Relaxed structures from a DFT study of the Σ21 (4-21)[11-2] symmetric tilt grain boundary in fluorite NiSi2

They can include metastable forms and reference structures, such as a clean host or a free molecule. Learned potentials proposed many of the starting structures, and made any amorphous part.

One form of the boundary (42 Ni and 84 Si atoms), relaxed in r2SCAN:
126
Lattice="6.5966 0 0 0 10.0765 0 0 0 25.1952" pbc="T T T"
Si 3.479 2.276 0.078
Si 0.206 7.251 0.14
Ni 5.662 3.029 0.335
Si 1.271 3.704 0.645
Si 4.649 8.707 0.686
Ni 0.254 9.436 0.909
Si 2.418 0.088 1.265
Si 5.657 5.131 1.35
Ni 1.273 5.791 1.667
Si 0.148 1.521 1.777
Si 3.49 6.528 1.911
Ni 2.325 2.281 2.107
Si 4.525 3.019 2.373
Si 1.342 8.022 2.401
Ni 3.55 8.685 2.702
Si 5.718 9.426 2.98
Si 2.315 4.35 3.256
Ni 4.514 5.143 3.442
Si 3.369 0.769 3.547
Ni 5.561 1.489 3.732
Si 0.188 5.791 3.719
Si 1.142 2.223 4.137
Ni 0.26 8.037 4.343
Si 4.633 7.325 4.387
Si 5.698 3.622 4.691
Si 2.437 8.738 4.757
Si 6.479 0.027 5.526
Ni 2.145 0.764 5.497
Ni 1.091 4.262 5.525
Si 4.186 1.92 5.586
Si 3.535 4.329 5.581
Si 1.321 6.639 5.812
Ni 5.979 7.728 6.572
Si 3.638 7.116 6.684
Si 0.896 2.11 6.885
Ni 5.387 1.235 7.316
Si 6.311 5.536 7.335
Si 3.098 0.583 7.532
Ni 4.102 4.972 7.693
Si 1.937 4.179 7.874
Si 5.144 9.179 8.043
Ni 2.936 8.521 8.416
Si 0.727 7.795 8.479
Si 4.222 2.797 8.57
Ni 2.011 2.091 8.973
Si 3.035 6.361 9.159
Si 6.413 1.322 9.282
Ni 0.836 5.608 9.401
Si 5.229 4.927 9.701
Si 1.896 9.976 9.79
Ni 6.307 9.213 10.12
Si 0.879 3.517 10.376
Si 4.118 8.52 10.357
Ni 5.283 2.817 10.714
Si 6.379 7.051 10.886
Si 3.099 2.083 10.972
Ni 4.184 6.352 11.22
Si 1.98 5.631 11.437
Si 5.23 0.625 11.498
Ni 3.039 9.985 11.845
Si 0.862 9.234 12.108
Si 4.194 4.249 12.189
Ni 1.995 3.532 12.436
Si 6.391 2.826 12.738
Si 3.118 7.8 12.676
Ni 0.934 7.048 12.933
Si 5.325 6.373 13.243
Si 1.948 1.37 13.284
Ni 6.342 0.641 13.506
Si 0.94 4.946 13.948
Si 4.179 9.989 13.863
Ni 5.323 4.285 14.265
Si 6.449 8.556 14.375
Si 3.107 3.548 14.509
Ni 4.272 7.796 14.705
Si 5.255 2.055 14.998
Si 2.071 7.057 14.97
Ni 3.047 1.391 15.299
Si 0.878 0.65 15.578
Si 4.282 5.726 15.854
Ni 2.083 4.933 16.04
Si 3.228 9.307 16.144
Si 6.409 4.286 16.317
Ni 1.036 8.588 16.33
Si 5.455 7.854 16.735
Ni 6.337 2.04 16.941
Si 1.964 2.752 16.984
Si 0.899 6.455 17.288
Si 4.159 1.338 17.354
Ni 5.505 5.814 18.122
Ni 4.452 9.312 18.095
Si 0.117 10.049 18.124
Si 3.062 5.748 18.179
Si 2.41 8.156 18.184
Si 5.276 3.437 18.41
Ni 0.617 2.349 19.17
Si 2.958 2.96 19.281
Si 5.7 7.967 19.482
Si 0.285 4.541 19.933
Ni 1.209 8.841 19.914
Si 3.499 9.493 20.13
Ni 2.495 5.104 20.291
Si 4.66 5.897 20.472
Si 1.452 0.897 20.641
Ni 3.661 1.555 21.014
Si 5.87 2.281 21.076
Si 2.375 7.279 21.168
Ni 4.586 7.985 21.57
Si 3.562 3.716 21.757
Si 0.183 8.755 21.879
Ni 5.76 4.468 21.998
Si 1.368 5.149 22.298
Si 4.7 0.1 22.387
Ni 0.289 0.864 22.718
Si 2.478 1.556 22.955
Si 5.717 6.559 22.973
Ni 1.313 7.259 23.311
Si 0.217 3.025 23.484
Si 3.497 7.994 23.57
Ni 2.413 3.724 23.818
Si 4.617 4.445 24.035
Si 1.367 9.451 24.095
Ni 3.558 0.091 24.443
Si 5.735 0.842 24.705
Si 2.402 5.828 24.787
Ni 4.601 6.544 25.034

One form of the boundary (42 Ni and 84 Si atoms), relaxed in r2SCAN:
126
Lattice="6.5966 0 0 0 10.0765 0 0 0 25.2421" pbc="T T T"
Si 3.377 2.193 0.082
Si 0.074 7.143 0.134
Ni 5.551 2.933 0.335
Si 1.152 3.614 0.648
Si 4.533 8.62 0.673
Ni 0.14 9.331 0.882
Si 2.294 0.004 1.244
Si 5.513 5.027 1.386
Ni 1.119 5.706 1.664
Si 0.048 1.43 1.782
Si 3.35 6.443 1.894
Ni 2.229 2.193 2.082
Si 1.226 7.925 2.378
Si 4.462 2.924 2.463
Ni 3.426 8.604 2.674
Si 5.622 9.301 2.957
Si 2.176 4.263 3.191
Ni 4.346 5.091 3.416
Si 3.285 0.7 3.49
Ni 5.498 1.316 3.723
Si 0.018 5.599 3.785
Si 0.988 2.213 4.138
Si 4.555 7.247 4.319
Ni 0.176 7.916 4.315
Si 2.328 8.724 4.728
Ni 2.141 0.764 5.482
Si 4.179 1.887 5.46
Ni 1.066 4.209 5.542
Si 3.48 4.367 5.477
Si 6.486 10.059 5.507
Si 1.322 6.58 5.74
Si 5.606 3.584 6.38
Si 3.595 7.165 6.592
Ni 6.077 7.834 6.616
Si 1.024 2.104 6.904
Ni 5.431 1.449 7.335
Si 3.195 0.663 7.493
Si 6.446 5.743 7.451
Ni 4.243 5.014 7.645
Si 2.063 4.231 7.859
Si 5.279 9.332 8.047
Ni 3.083 8.605 8.382
Si 0.855 7.928 8.515
Si 4.272 2.895 8.678
Ni 2.098 2.154 8.978
Si 3.176 6.447 9.149
Si 6.506 1.406 9.301
Ni 0.985 5.691 9.42
Si 5.352 5.03 9.738
Si 2.024 10.043 9.794
Ni 6.428 9.315 10.132
Si 1.003 3.601 10.406
Si 4.235 8.609 10.361
Ni 5.391 2.919 10.729
Si 6.509 7.153 10.913
Si 3.201 2.164 10.996
Ni 4.308 6.445 11.228
Si 5.341 0.717 11.513
Si 2.108 5.729 11.469
Ni 3.154 10.069 11.849
Si 0.979 9.325 12.13
Si 4.325 4.348 12.224
Ni 2.129 3.625 12.45
Si 3.219 7.883 12.703
Si 6.523 2.934 12.755
Ni 1.046 7.143 12.956
Si 2.063 1.457 13.294
Si 5.445 6.462 13.269
Ni 6.457 0.745 13.503
Si 4.302 10.072 13.865
Si 1.084 5.05 14.007
Ni 5.478 4.371 14.286
Si 6.549 8.646 14.403
Si 3.247 3.633 14.515
Ni 4.368 7.883 14.703
Si 5.37 2.151 14.999
Si 2.135 7.153 15.084
Ni 3.17 1.472 15.295
Si 0.975 0.775 15.578
Si 4.42 5.813 15.812
Ni 2.25 4.986 16.037
Si 3.312 9.376 16.111
Ni 1.099 8.761 16.344
Si 6.579 4.477 16.406
Si 5.608 7.864 16.759
Ni 6.421 2.161 16.936
Si 2.041 2.829 16.94
Si 4.269 1.352 17.349
Si 0.111 0.018 18.128
Si 3.117 5.709 18.098
Si 2.418 8.19 18.081
Ni 4.455 9.312 18.103
Ni 5.53 5.867 18.163
Si 5.274 3.496 18.361
Si 0.99 6.492 19.001
Ni 0.519 2.243 19.237
Si 3.001 2.911 19.213
Si 5.572 7.973 19.525
Ni 1.166 8.628 19.956
Si 0.151 4.333 20.072
Si 3.401 9.413 20.115
Ni 2.353 5.063 20.266
Si 4.534 5.846 20.48
Si 1.317 0.744 20.668
Ni 3.514 1.472 21.003
Si 5.741 2.148 21.136
Si 2.324 7.181 21.299
Ni 4.499 7.922 21.599
Si 3.421 3.629 21.77
Si 0.09 8.67 21.922
Ni 5.611 4.386 22.041
Si 4.572 0.033 22.415
Si 1.244 5.047 22.359
Ni 0.169 0.761 22.753
Si 2.362 1.468 22.982
Si 5.594 6.475 23.027
Ni 1.206 7.157 23.35
Si 0.088 2.924 23.534
Si 3.396 7.913 23.617
Ni 2.288 3.632 23.849
Si 4.489 4.347 24.09
Si 1.255 9.359 24.134
Ni 3.442 0.008 24.47
Si 5.618 0.752 24.751
Si 2.272 5.728 24.845
Ni 4.468 6.451 25.071

One form of the boundary (42 Ni and 84 Si atoms), relaxed in r2SCAN:
126
Lattice="6.5966 0 0 0 10.0765 0 0 0 25.2349" pbc="T T T"
Ni 5.683 8.772 0.003
Si 1.304 9.475 0.19
Si 4.618 4.374 0.267
Ni 0.203 5.108 0.62
Si 2.379 5.861 0.899
Si 5.668 0.79 0.965
Ni 1.293 1.49 1.174
Si 3.488 2.189 1.483
Si 0.147 7.305 1.454
Ni 2.331 8.059 1.7
Si 1.324 3.643 2.018
Si 4.529 8.759 2.026
Ni 3.513 4.369 2.289
Si 5.667 5.122 2.623
Si 2.335 0.095 2.738
Ni 4.528 0.763 3.058
Si 3.42 6.553 3.133
Si 0.161 1.462 3.238
Ni 5.582 7.325 3.485
Si 1.183 8.074 3.725
Si 4.568 2.953 3.824
Ni 0.221 3.625 3.994
Si 2.384 4.38 4.353
Si 5.554 9.411 4.669
Ni 1.181 0.107 4.8
Si 0.059 5.79 4.878
Ni 2.221 6.537 5.063
Si 3.498 0.781 5.236
Si 4.401 7.231 5.504
Si 1.292 2.252 5.66
Ni 3.468 3.056 5.847
Si 5.756 3.637 5.951
Si 2.336 8.655 6.035
Si 3.201 5.204 6.845
Ni 5.465 5.774 6.83
Si 0.861 6.949 6.947
Ni 4.316 9.162 6.903
Si 0.168 9.375 6.92
Si 2.844 2.533 7.927
Ni 4.952 3.521 7.926
Si 0.293 2.147 8.01
Si 4.208 7.139 8.242
Si 3.021 0.305 8.608
Ni 2.075 6.229 8.658
Si 6.366 5.58 8.894
Ni 0.74 10.038 9.01
Si 5.208 9.251 9.206
Si 1.928 4.141 9.47
Ni 6.365 3.509 9.888
Si 0.924 7.837 9.902
Si 4.192 2.801 10.01
Ni 5.3 7.134 10.311
Si 6.364 1.313 10.568
Si 3.117 6.374 10.639
Ni 4.128 0.598 10.761
Si 1.931 9.992 11.009
Si 5.252 4.976 11.213
Ni 3.081 4.19 11.53
Si 4.191 8.575 11.729
Si 0.899 3.483 11.804
Ni 1.993 7.89 12.054
Si 3.1 2.005 12.296
Si 6.41 7.142 12.32
Ni 0.914 1.305 12.62
Si 5.292 0.601 12.807
Si 1.978 5.702 12.884
Ni 6.393 4.968 13.237
Si 4.218 4.215 13.517
Si 0.929 9.287 13.582
Ni 5.304 8.587 13.792
Si 6.45 2.772 14.072
Si 3.109 7.888 14.101
Ni 4.265 2.017 14.318
Si 2.067 1.317 14.644
Si 5.273 6.434 14.636
Ni 3.084 5.707 14.907
Si 0.929 4.955 15.241
Si 4.261 9.982 15.355
Ni 2.069 9.314 15.676
Si 3.176 3.523 15.75
Si 6.436 8.614 15.856
Ni 1.014 2.751 16.102
Si 5.414 2.002 16.343
Si 2.029 7.123 16.441
Ni 6.375 6.452 16.611
Si 4.212 5.696 16.971
Si 1.043 0.665 17.286
Ni 5.416 9.97 17.417
Si 6.537 4.286 17.495
Ni 4.375 3.539 17.68
Si 3.099 9.296 17.853
Si 2.196 2.845 18.122
Si 5.305 7.825 18.278
Ni 3.128 7.02 18.465
Si 0.84 6.439 18.568
Si 4.26 1.422 18.653
Ni 1.132 4.303 19.447
Si 6.429 0.701 19.537
Ni 2.281 0.914 19.521
Si 3.396 4.873 19.463
Si 5.736 3.127 19.564
Ni 1.645 6.555 20.543
Si 3.752 7.543 20.544
Si 6.303 7.929 20.627
Si 2.389 2.937 20.86
Si 3.576 9.771 21.225
Ni 4.522 3.847 21.276
Si 0.23 4.496 21.512
Ni 5.857 0.039 21.628
Si 1.389 0.825 21.824
Si 4.669 5.936 22.087
Si 5.672 2.24 22.519
Ni 0.231 6.568 22.505
Si 2.404 7.275 22.627
Ni 1.296 2.942 22.928
Si 0.232 8.763 23.186
Si 3.48 3.703 23.256
Ni 2.468 9.478 23.378
Si 4.665 0.084 23.627
Si 1.344 5.1 23.831
Ni 3.516 5.886 24.148
Si 2.405 1.501 24.346
Si 5.697 6.593 24.422
Ni 4.603 2.187 24.672
Si 0.187 2.934 24.937
Si 3.497 8.072 24.914

One form of the boundary (84 Ni and 168 Si atoms), relaxed in r2SCAN:
252
Lattice="13.1932 0 0 0 10.0765 0 0 0 25.4042" pbc="T T T"
Si 3.997 1.1 0.056
Si 10.589 1.1 0.051
Si 0.671 6.135 0.066
Si 7.271 6.13 0.065
Ni 6.195 1.836 0.334
Ni 12.792 1.804 0.272
Si 1.781 2.51 0.6
Si 8.406 2.528 0.622
Si 5.082 7.569 0.722
Si 11.67 7.572 0.726
Ni 0.684 8.267 0.993
Ni 7.281 8.255 1.019
Si 12.775 3.944 1.193
Si 6.143 3.964 1.29
Si 2.875 8.983 1.281
Si 9.47 8.98 1.278
Ni 1.789 4.654 1.465
Ni 8.349 4.661 1.504
Si 0.66 0.385 1.778
Si 7.265 0.38 1.792
Si 3.963 5.412 1.889
Si 10.543 5.399 1.875
Ni 2.846 1.084 2.079
Ni 9.445 1.073 2.071
Si 11.636 1.811 2.319
Si 5.029 1.839 2.361
Si 1.816 6.808 2.38
Si 8.388 6.802 2.428
Ni 3.996 7.565 2.784
Ni 10.567 7.566 2.789
Si 2.822 3.211 3.035
Si 9.462 3.231 3.089
Si 6.196 8.245 3.073
Si 12.779 8.263 3.054
Ni 11.672 3.912 3.171
Ni 4.998 3.95 3.363
Si 0.633 4.646 3.54
Si 7.239 4.64 3.593
Si 3.898 9.757 3.59
Si 10.498 9.763 3.592
Ni 6.117 0.413 3.732
Ni 12.72 0.405 3.733
Si 8.301 1.108 4.136
Si 1.682 1.089 4.156
Si 11.722 6.032 4.21
Si 5.07 6.104 4.359
Ni 0.76 6.777 4.36
Ni 7.349 6.759 4.455
Si 6.062 2.501 4.847
Si 12.614 2.549 4.78
Si 2.857 7.593 4.808
Si 9.453 7.599 4.824
Ni 1.68 3.204 5.041
Ni 8.242 3.182 5.076
Si 7.218 9.019 5.246
Si 0.596 8.981 5.261
Si 3.9 3.963 5.463
Ni 2.741 9.801 5.611
Ni 9.343 9.833 5.611
Si 4.978 0.451 5.742
Si 11.572 0.507 5.742
Si 1.984 5.438 5.827
Si 8.802 5.355 5.808
Si 11.179 4.845 6.266
Si 5.679 6.603 6.778
Si 2.642 1.729 6.983
Si 9.267 1.816 6.994
Ni 4.87 2.506 7.012
Ni 11.537 2.613 7.006
Si 0.529 3.315 6.982
Si 7.075 3.322 7.013
Si 3.72 8.183 7.027
Ni 5.852 8.875 6.961
Ni 12.389 8.856 6.967
Si 10.247 8.187 7.053
Si 12.27 6.677 7.491
Ni 3.533 5.985 7.79
Si 7.616 5.475 7.923
Ni 9.942 5.994 7.889
Si 1.356 5.344 8.117
Si 4.861 0.377 8.229
Si 11.431 0.42 8.194
Ni 2.643 9.771 8.382
Ni 9.214 9.845 8.371
Si 10.271 3.828 8.62
Si 3.745 3.857 8.597
Si 0.458 9.007 8.752
Si 7.018 9.014 8.799
Ni 1.534 3.174 9.009
Ni 8.094 3.188 9.031
Si 5.892 2.484 9.186
Si 12.506 2.495 9.179
Si 2.532 7.534 9.176
Si 9.083 7.614 9.235
Ni 0.3 6.745 9.558
Si 4.75 6.069 9.746
Ni 6.958 6.81 9.677
Si 11.26 6.058 9.797
Si 1.518 1.053 9.851
Si 8.086 1.066 9.866
Ni 12.497 0.394 10.232
Ni 5.893 0.396 10.292
Si 3.684 9.73 10.434
Si 10.279 9.749 10.418
Si 0.418 4.611 10.465
Si 7.01 4.66 10.464
Ni 4.822 3.91 10.715
Ni 11.414 3.907 10.715
Si 2.636 3.199 10.999
Si 9.204 3.213 11.018
Si 5.844 8.263 11.006
Si 12.47 8.272 10.957
Ni 3.628 7.544 11.253
Ni 10.267 7.574 11.266
Si 1.468 6.78 11.573
Si 8.099 6.788 11.624
Si 4.794 1.81 11.679
Si 11.395 1.792 11.651
Ni 2.605 1.072 11.948
Ni 9.206 1.072 11.949
Si 3.728 5.393 12.142
Si 10.297 5.399 12.14
Si 0.415 0.384 12.213
Si 7.016 0.371 12.256
Ni 1.551 4.63 12.509
Ni 8.137 4.645 12.549
Si 5.922 3.947 12.767
Si 12.522 3.942 12.768
Si 2.604 8.977 12.753
Si 9.196 8.976 12.758
Ni 6.999 8.241 13.036
Ni 0.401 8.272 12.974
Si 4.787 7.549 13.324
Si 11.412 7.567 13.302
Si 1.523 2.505 13.428
Si 8.111 2.508 13.424
Ni 5.912 1.822 13.721
Ni 12.509 1.809 13.695
Si 0.418 6.132 13.895
Si 3.723 1.096 13.98
Si 10.318 1.094 13.983
Si 7.05 6.112 13.993
Ni 4.844 5.416 14.206
Ni 11.404 5.422 14.167
Si 5.928 9.696 14.494
Si 12.533 9.692 14.48
Si 2.65 4.678 14.578
Si 9.231 4.665 14.591
Ni 3.748 9.004 14.773
Ni 10.347 8.993 14.781
Si 1.557 8.265 15.021
Si 4.806 3.274 15.13
Si 11.377 3.268 15.082
Si 8.164 8.238 15.064
Ni 2.626 2.51 15.491
Ni 9.197 2.511 15.486
Si 10.371 6.865 15.737
Si 0.415 1.814 15.756
Si 6.997 1.831 15.775
Si 3.731 6.846 15.792
Ni 1.521 6.165 15.873
Ni 8.195 6.127 16.065
Si 12.56 5.43 16.242
Si 2.695 0.313 16.294
Si 9.295 0.319 16.292
Si 5.954 5.436 16.295
Ni 0.473 9.671 16.435
Ni 7.077 9.664 16.434
Si 4.892 8.969 16.838
Si 1.471 4.044 16.912
Si 11.512 8.988 16.858
Ni 12.433 3.3 17.063
Si 8.123 3.972 17.061
Ni 5.844 3.318 17.157
Si 3.74 2.477 17.526
Si 10.337 2.483 17.51
Si 0.579 7.527 17.482
Si 7.131 7.576 17.549
Ni 11.513 6.873 17.744
Ni 4.951 6.894 17.778
Si 5.976 1.057 17.948
Si 12.597 1.096 17.963
Si 9.294 6.113 18.165
Ni 3.85 0.244 18.313
Ni 10.452 0.276 18.313
Si 1.621 9.569 18.444
Si 8.215 9.626 18.444
Si 11.209 4.638 18.529
Si 4.391 4.722 18.51
Si 2.014 5.232 18.968
Si 7.515 3.474 19.48
Ni 0.804 1.221 19.67
Ni 7.341 1.202 19.664
Si 9.473 1.893 19.729
Si 6.118 6.755 19.715
Si 12.664 6.761 19.684
Ni 1.657 7.464 19.708
Ni 8.324 7.57 19.714
Si 3.926 8.26 19.697
Si 10.551 8.348 19.685
Si 2.946 1.89 19.755
Si 0.923 3.399 20.193
Ni 9.66 4.092 20.492
Ni 3.252 4.083 20.591
Si 5.578 4.601 20.625
Si 11.837 4.733 20.819
Si 1.763 9.656 20.896
Si 8.332 9.7 20.931
Ni 3.979 0.231 21.073
Ni 10.55 0.306 21.084
Si 2.922 6.249 21.322
Si 9.449 6.22 21.299
Si 6.175 1.063 21.501
Si 12.735 1.069 21.454
Ni 5.1 6.889 21.733
Ni 11.659 6.902 21.711
Si 4.11 2.462 21.938
Si 10.661 2.543 21.878
Si 0.687 7.582 21.881
Si 7.301 7.592 21.888
Ni 12.893 3.332 22.26
Ni 6.235 3.267 22.379
Si 8.443 4.007 22.448
Si 1.933 4.019 22.499
Si 5.107 9.01 22.568
Si 11.675 9.024 22.553
Ni 0.696 9.682 22.934
Ni 7.301 9.681 22.995
Si 2.914 0.327 23.12
Si 9.509 0.346 23.136
Si 6.183 5.417 23.167
Si 12.775 5.465 23.167
Ni 1.779 6.169 23.417
Ni 8.372 6.167 23.417
Si 0.723 1.804 23.66
Si 7.349 1.814 23.708
Si 3.989 6.864 23.72
Si 10.557 6.877 23.702
Ni 2.926 2.502 23.968
Ni 9.565 2.533 23.955
Si 5.095 3.289 24.326
Si 11.726 3.296 24.275
Si 1.798 8.284 24.353
Si 8.399 8.266 24.381
Ni 10.588 9.004 24.65
Ni 3.988 9.004 24.651
Si 2.896 4.677 24.843
Si 9.466 4.683 24.844
Si 12.779 9.692 24.915
Si 6.177 9.705 24.958
Ni 11.643 5.447 25.211
Ni 5.056 5.432 25.251

One form of the boundary (42 Ni and 84 Si atoms), relaxed in r2SCAN:
126
Lattice="6.5966 0 0 0 10.0765 0 0 0 25.4307" pbc="T T T"
Si 3.975 1.123 0.05
Si 0.665 6.156 0.072
Ni 6.171 1.845 0.314
Si 1.774 2.541 0.607
Si 5.056 7.601 0.71
Ni 0.662 8.289 0.989
Si 6.139 3.975 1.272
Si 2.855 9.006 1.263
Ni 1.759 4.677 1.505
Si 0.647 0.401 1.784
Si 3.951 5.438 1.904
Ni 2.829 1.098 2.075
Si 5.015 1.843 2.343
Si 1.772 6.837 2.406
Ni 3.955 7.602 2.761
Si 2.817 3.227 3.047
Si 6.168 8.281 3.051
Ni 5.003 3.936 3.318
Si 0.614 4.668 3.585
Si 3.89 9.778 3.589
Ni 6.112 0.44 3.735
Si 1.692 1.106 4.152
Si 5.047 6.119 4.33
Ni 0.713 6.794 4.412
Si 6.066 2.522 4.828
Si 2.861 7.591 4.811
Ni 1.692 3.22 5.068
Si 0.598 9.021 5.25
Si 3.956 4.044 5.466
Ni 2.737 9.815 5.612
Si 4.979 0.449 5.743
Si 2.013 5.453 5.844
Si 2.644 1.745 7.019
Ni 4.894 2.522 7.002
Si 0.501 3.302 7.012
Si 3.689 8.164 7.029
Ni 5.827 8.855 6.975
Si 5.754 6.67 7.506
Ni 3.489 5.965 7.832
Si 1.266 5.345 8.101
Si 4.837 0.382 8.215
Ni 2.62 9.769 8.376
Si 3.724 3.825 8.61
Si 0.444 8.962 8.782
Ni 1.519 3.163 9.037
Si 5.899 2.466 9.186
Si 2.531 7.54 9.209
Ni 0.35 6.757 9.645
Si 4.718 6.03 9.79
Si 1.513 1.033 9.862
Ni 5.901 0.356 10.253
Si 3.685 9.71 10.425
Si 0.43 4.609 10.503
Ni 4.828 3.887 10.727
Si 2.632 3.184 11.023
Si 5.88 8.25 11.012
Ni 3.671 7.529 11.265
Si 1.507 6.762 11.621
Si 4.81 1.771 11.666
Ni 2.622 1.044 11.945
Si 0.432 0.346 12.231
Si 3.727 5.368 12.173
Ni 1.556 4.62 12.563
Si 5.932 3.92 12.787
Si 2.622 8.953 12.765
Ni 0.425 8.231 13.029
Si 4.823 7.536 13.322
Si 1.541 2.476 13.426
Ni 5.935 1.787 13.704
Si 3.742 1.071 13.978
Si 0.457 6.102 13.987
Ni 4.838 5.399 14.22
Si 5.949 9.675 14.499
Si 2.645 4.638 14.619
Ni 3.768 8.979 14.791
Si 4.824 3.239 15.122
Si 1.581 8.233 15.058
Ni 2.642 2.474 15.477
Si 0.429 1.796 15.767
Si 3.779 6.849 15.762
Ni 1.593 6.14 16.034
Si 2.706 0.299 16.305
Si 5.982 5.409 16.3
Ni 0.484 9.637 16.45
Si 4.904 8.97 16.867
Si 1.55 3.957 17.046
Ni 5.884 3.283 17.128
Si 3.736 2.485 17.526
Si 0.53 7.554 17.543
Ni 4.904 6.857 17.784
Si 5.999 1.056 17.966
Si 2.64 6.032 18.181
Ni 3.86 0.261 18.328
Si 1.617 9.628 18.458
Si 4.584 4.624 18.559
Ni 0.769 1.222 19.69
Si 2.907 1.913 19.745
Si 6.096 6.774 19.728
Ni 1.703 7.555 19.717
Si 3.952 8.332 19.734
Si 0.843 3.407 20.222
Ni 3.108 4.111 20.547
Si 5.33 4.732 20.817
Si 1.76 9.695 20.93
Ni 3.976 0.308 21.091
Si 2.873 6.252 21.326
Si 6.152 1.114 21.498
Ni 5.078 6.913 21.753
Si 4.065 2.536 21.924
Si 0.697 7.611 21.902
Ni 6.247 3.32 22.36
Si 1.879 4.047 22.505
Si 5.083 9.043 22.577
Ni 0.695 9.72 22.968
Si 2.912 0.367 23.14
Si 6.167 5.468 23.219
Ni 1.769 6.189 23.443
Si 0.717 1.827 23.728
Si 3.965 6.893 23.738
Ni 2.925 2.548 23.981
Si 5.089 3.315 24.337
Si 1.787 8.305 24.381
Ni 3.975 9.033 24.661
Si 2.869 4.709 24.888
Si 6.165 9.73 24.946
Ni 5.04 5.456 25.279

The cleaved cell (42 Ni and 84 Si atoms), relaxed in r2SCAN:
126
Lattice="6.5966 0 0 0 10.0765 0 0 0 38.1952" pbc="T T F"
Si 1.955 8.461 6.753
Ni 6.327 7.712 7.074
Si 0.786 1.971 7.336
Si 4.017 7.165 7.259
Si 2.922 0.57 7.674
Ni 5.171 1.261 7.695
Si 6.331 5.566 7.823
Ni 4.046 4.963 8.135
Si 1.84 4.125 8.222
Si 5.176 9.187 8.326
Si 4.08 2.799 8.909
Ni 2.975 8.545 8.901
Si 0.819 7.756 8.997
Ni 1.908 2.011 9.428
Si 6.308 1.303 9.602
Si 3.016 6.356 9.565
Ni 0.844 5.593 9.913
Si 5.225 4.888 10.08
Si 1.905 9.969 10.241
Ni 6.304 9.189 10.481
Si 0.843 3.479 10.786
Si 4.127 8.513 10.799
Ni 5.225 2.787 11.095
Si 6.36 7.037 11.337
Si 3.044 2.039 11.369
Ni 4.171 6.322 11.618
Si 5.226 0.602 11.886
Si 1.974 5.608 11.902
Ni 3.042 9.954 12.305
Si 0.85 9.222 12.496
Si 4.167 4.218 12.584
Ni 1.965 3.494 12.858
Si 6.356 2.798 13.121
Si 3.109 7.768 13.093
Ni 0.92 7.05 13.376
Si 5.313 6.349 13.649
Si 1.945 1.345 13.712
Ni 6.336 0.618 13.908
Si 4.177 9.968 14.288
Si 0.922 4.927 14.354
Ni 5.303 4.264 14.662
Si 6.436 8.543 14.796
Si 3.09 3.521 14.915
Ni 4.267 7.764 15.121
Si 5.253 2.038 15.402
Si 2.063 7.044 15.392
Ni 3.05 1.374 15.729
Si 0.876 0.634 15.981
Si 4.275 5.698 16.268
Ni 2.072 4.915 16.444
Si 3.218 9.284 16.554
Si 6.396 4.268 16.717
Ni 1.027 8.573 16.751
Si 5.449 7.827 17.144
Ni 6.337 2.027 17.349
Si 1.964 2.734 17.398
Si 0.891 6.433 17.697
Si 4.161 1.316 17.77
Ni 5.501 5.785 18.53
Ni 4.444 9.288 18.499
Si 0.096 10.035 18.517
Si 3.054 5.725 18.596
Si 2.41 8.13 18.593
Si 5.265 3.409 18.824
Ni 0.607 2.328 19.59
Si 2.945 2.947 19.703
Si 5.698 7.944 19.88
Si 0.281 4.523 20.342
Ni 1.197 8.839 20.3
Si 3.486 9.485 20.531
Ni 2.487 5.091 20.716
Si 4.656 5.877 20.881
Si 1.45 0.881 21.064
Ni 3.658 1.544 21.429
Si 5.866 2.262 21.503
Si 2.362 7.279 21.56
Ni 4.576 7.969 21.953
Si 3.56 3.701 22.18
Si 0.17 8.743 22.266
Ni 5.761 4.456 22.407
Si 1.364 5.134 22.725
Si 4.694 0.079 22.794
Ni 0.285 0.827 23.14
Si 2.469 1.543 23.371
Si 5.707 6.555 23.364
Ni 1.295 7.27 23.682
Si 0.222 3 23.882
Si 3.481 7.983 23.946
Ni 2.409 3.703 24.254
Si 4.617 4.426 24.449
Si 1.344 9.429 24.55
Ni 3.542 0.065 24.826
Si 5.723 0.81 25.13
Si 2.389 5.842 25.149
Ni 4.584 6.541 25.401
Si 3.499 2.237 25.695
Si 0.185 7.259 25.716
Ni 5.687 3.001 25.903
Si 1.283 3.69 26.293
Si 4.608 8.689 26.292
Ni 0.21 9.408 26.578
Si 2.397 0.053 26.871
Si 5.679 5.117 26.895
Ni 1.261 5.838 27.186
Si 0.174 1.529 27.391
Si 3.471 6.537 27.463
Ni 2.353 2.208 27.714
Si 4.547 2.989 27.966
Si 1.268 7.969 28.126
Ni 3.486 8.676 28.283
Si 5.656 9.438 28.643
Si 2.353 4.372 28.652
Ni 4.542 5.087 28.84
Si 3.464 0.767 29.194
Ni 5.623 1.555 29.292
Si 0.126 5.865 29.35
Si 1.222 2.199 29.873
Si 4.475 7.213 29.996
Ni 0.09 8.044 30.069
Si 2.375 8.648 30.383
Si 5.565 3.645 30.554
Ni 1.216 4.327 30.564
Si 0.066 0.173 30.941
Si 3.417 5.053 30.921
Ni 2.376 0.724 31.116
Si 4.601 1.469 31.442
